Relaxed structures: Fm-3m ZrN(100) on Fm-3m MgO(100)

4 cells of ZrN(100) on 5 of MgO(100), with [01-1] along [01-3]; the film is strained by +2.1% and +2.1% in the plane and −0.5% along its normal. The learned potential PET-MAD placed the film on the substrate, for up to three pairs of terminations. DFT then relaxed up to 6 Å on each side of the interface, with the rest of the substrate held and the rest of the film rigid, and the same atoms of each slab alone.

The interface (45 Mg, 24 N, 45 O and 24 Zr atoms), relaxed in r2SCAN+rVV10:
138
Lattice="2.9591 5.9181 0 -5.9181 2.9591 0 0 0 44.8" pbc="T T F"
O -1.482 1.479 6.887
Mg -2.962 2.959 6.903
Mg -0.003 2.959 6.903
O -4.441 4.438 6.887
O -1.482 4.438 6.887
O 1.477 4.438 6.887
Mg -2.962 5.918 6.903
Mg -0.003 5.918 6.903
Mg 2.956 5.918 6.903
O -1.482 7.397 6.887
Mg -1.482 1.479 8.991
O -2.962 2.958 9.01
O -0.003 2.959 9.01
Mg -4.441 4.439 8.991
Mg -1.482 4.439 8.991
Mg 1.477 4.439 8.991
O -2.962 5.918 9.01
O -0.003 5.918 9.01
O 2.956 5.918 9.01
Mg -1.482 7.397 8.991
O -1.481 1.479 11.103
Mg -2.961 2.959 11.086
Mg -0.002 2.959 11.086
O -4.44 4.438 11.103
O -1.481 4.438 11.103
O 1.478 4.438 11.103
Mg -2.961 5.918 11.086
Mg -0.002 5.918 11.086
Mg 2.957 5.918 11.086
O -1.481 7.397 11.103
O 0 0 13.186
Mg -1.48 1.48 13.186
O -2.959 2.959 13.186
O 0 2.959 13.186
Mg -4.439 4.439 13.186
Mg -1.48 4.439 13.186
Mg 1.48 4.439 13.186
O -2.959 5.918 13.186
O 0 5.918 13.186
Mg -1.48 7.398 13.186
Mg 0 0 15.278
O -1.48 1.48 15.278
Mg -2.959 2.959 15.278
Mg 0 2.959 15.278
O -4.439 4.439 15.278
O -1.48 4.439 15.278
O 1.48 4.439 15.278
Mg -2.959 5.918 15.278
Mg 0 5.918 15.278
O -1.48 7.398 15.278
O 0 0 17.371
Mg -1.48 1.48 17.371
O -2.959 2.959 17.371
O 0 2.959 17.371
Mg -4.439 4.439 17.371
Mg -1.48 4.439 17.371
Mg 1.48 4.439 17.371
O -2.959 5.918 17.371
O 0 5.918 17.371
Mg -1.48 7.398 17.371
Mg -0.001 0.01 19.466
O -1.49 1.478 19.478
Mg -2.964 2.958 19.464
Mg -0.003 2.95 19.466
O -4.434 4.442 19.475
O -1.48 4.429 19.476
O 1.48 4.437 19.48
Mg -2.951 5.916 19.466
Mg -0.011 5.917 19.467
O -1.485 7.403 19.477
Mg 1.483 4.434 21.54
O 0.005 0.032 21.569
Mg -1.517 1.49 21.579
O -0.007 2.933 21.576
O -2.971 2.964 21.6
Mg -4.415 4.436 21.574
Mg -1.495 4.404 21.576
O -2.937 5.903 21.581
O -0.035 5.914 21.564
Mg -1.481 7.423 21.58
O 1.487 4.443 23.546
Mg -0.066 0.035 23.615
Mg 0.044 2.946 23.633
Mg -0.018 5.853 23.598
O -1.556 1.425 23.727
Mg -2.929 5.964 23.656
O -1.548 7.445 23.746
O -1.428 4.367 23.796
O -4.399 4.507 23.819
Mg -2.992 2.94 23.916
N -3.149 2.915 26.343
N -1.716 5.873 26.449
N -0.205 1.421 26.455
Zr -0.996 3.791 26.528
N 1.254 4.392 26.464
Zr -4.031 5.07 26.519
Zr 0.652 6.668 26.565
Zr -2.386 7.973 26.561
Zr -0.211 1.437 28.746
Zr -3.173 2.915 28.733
N -0.955 3.658 28.7
Zr 1.26 4.387 28.736
N -3.922 5.135 28.697
Zr -1.7 5.869 28.745
N 0.531 6.609 28.711
N -2.441 8.085 28.71
N -0.218 1.432 30.986
N -3.177 2.912 30.986
Zr -0.958 3.652 30.986
N 1.262 4.391 30.986
Zr -3.917 5.131 30.986
N -1.697 5.871 30.986
Zr 0.522 6.611 30.986
Zr -2.437 8.09 30.986
Zr -0.218 1.432 33.265
Zr -3.177 2.912 33.265
N -0.958 3.652 33.265
Zr 1.262 4.391 33.265
N -3.917 5.131 33.265
Zr -1.697 5.871 33.265
N 0.522 6.611 33.265
N -2.437 8.09 33.265
Zr -0.958 3.652 35.527
Zr -3.917 5.132 35.527
Zr 0.522 6.611 35.527
Zr -2.437 8.091 35.527
N -0.216 1.431 35.562
N -3.175 2.911 35.562
N 1.263 4.39 35.562
N -1.696 5.87 35.562
Zr -0.218 1.432 37.697
Zr -3.177 2.912 37.697
Zr 1.262 4.391 37.697
Zr -1.697 5.871 37.697
N -0.955 3.651 37.877
N -3.914 5.131 37.877
N 0.525 6.61 37.877
N -2.435 8.09 37.877

The strained slab of Fm-3m ZrN(100) alone (24 N and 24 Zr atoms), relaxed in r2SCAN+rVV10:
48
Lattice="2.9591 5.9181 0 -5.9181 2.9591 0 0 0 25.6" pbc="T T F"
N -0.239 1.43 7.085
N -3.198 2.91 7.085
N 1.241 4.389 7.085
N -1.718 5.869 7.085
Zr -0.979 3.65 7.243
Zr -3.939 5.13 7.243
Zr 0.502 6.609 7.243
Zr -2.457 8.088 7.243
Zr -0.239 1.431 9.419
Zr -3.198 2.91 9.419
N -0.978 3.65 9.372
Zr 1.241 4.39 9.419
N -3.938 5.13 9.372
Zr -1.718 5.869 9.419
N 0.501 6.609 9.372
N -2.458 8.089 9.372
N -0.238 1.431 11.661
N -3.197 2.911 11.661
Zr -0.978 3.65 11.661
N 1.241 4.39 11.661
Zr -3.937 5.13 11.661
N -1.718 5.87 11.661
Zr 0.502 6.609 11.661
Zr -2.458 8.089 11.661
Zr -0.238 1.431 13.939
Zr -3.197 2.911 13.939
N -0.978 3.65 13.939
Zr 1.241 4.39 13.939
N -3.937 5.13 13.939
Zr -1.718 5.87 13.939
N 0.502 6.609 13.939
N -2.458 8.089 13.939
N -0.237 1.43 16.237
N -3.196 2.909 16.237
Zr -0.978 3.651 16.202
N 1.243 4.389 16.237
Zr -3.937 5.13 16.202
N -1.716 5.868 16.237
Zr 0.501 6.61 16.202
Zr -2.458 8.089 16.202
Zr -0.238 1.431 18.372
Zr -3.197 2.91 18.372
Zr 1.242 4.39 18.372
Zr -1.717 5.869 18.372
N -0.975 3.65 18.551
N -3.935 5.129 18.551
N 0.504 6.609 18.551
N -2.455 8.088 18.551
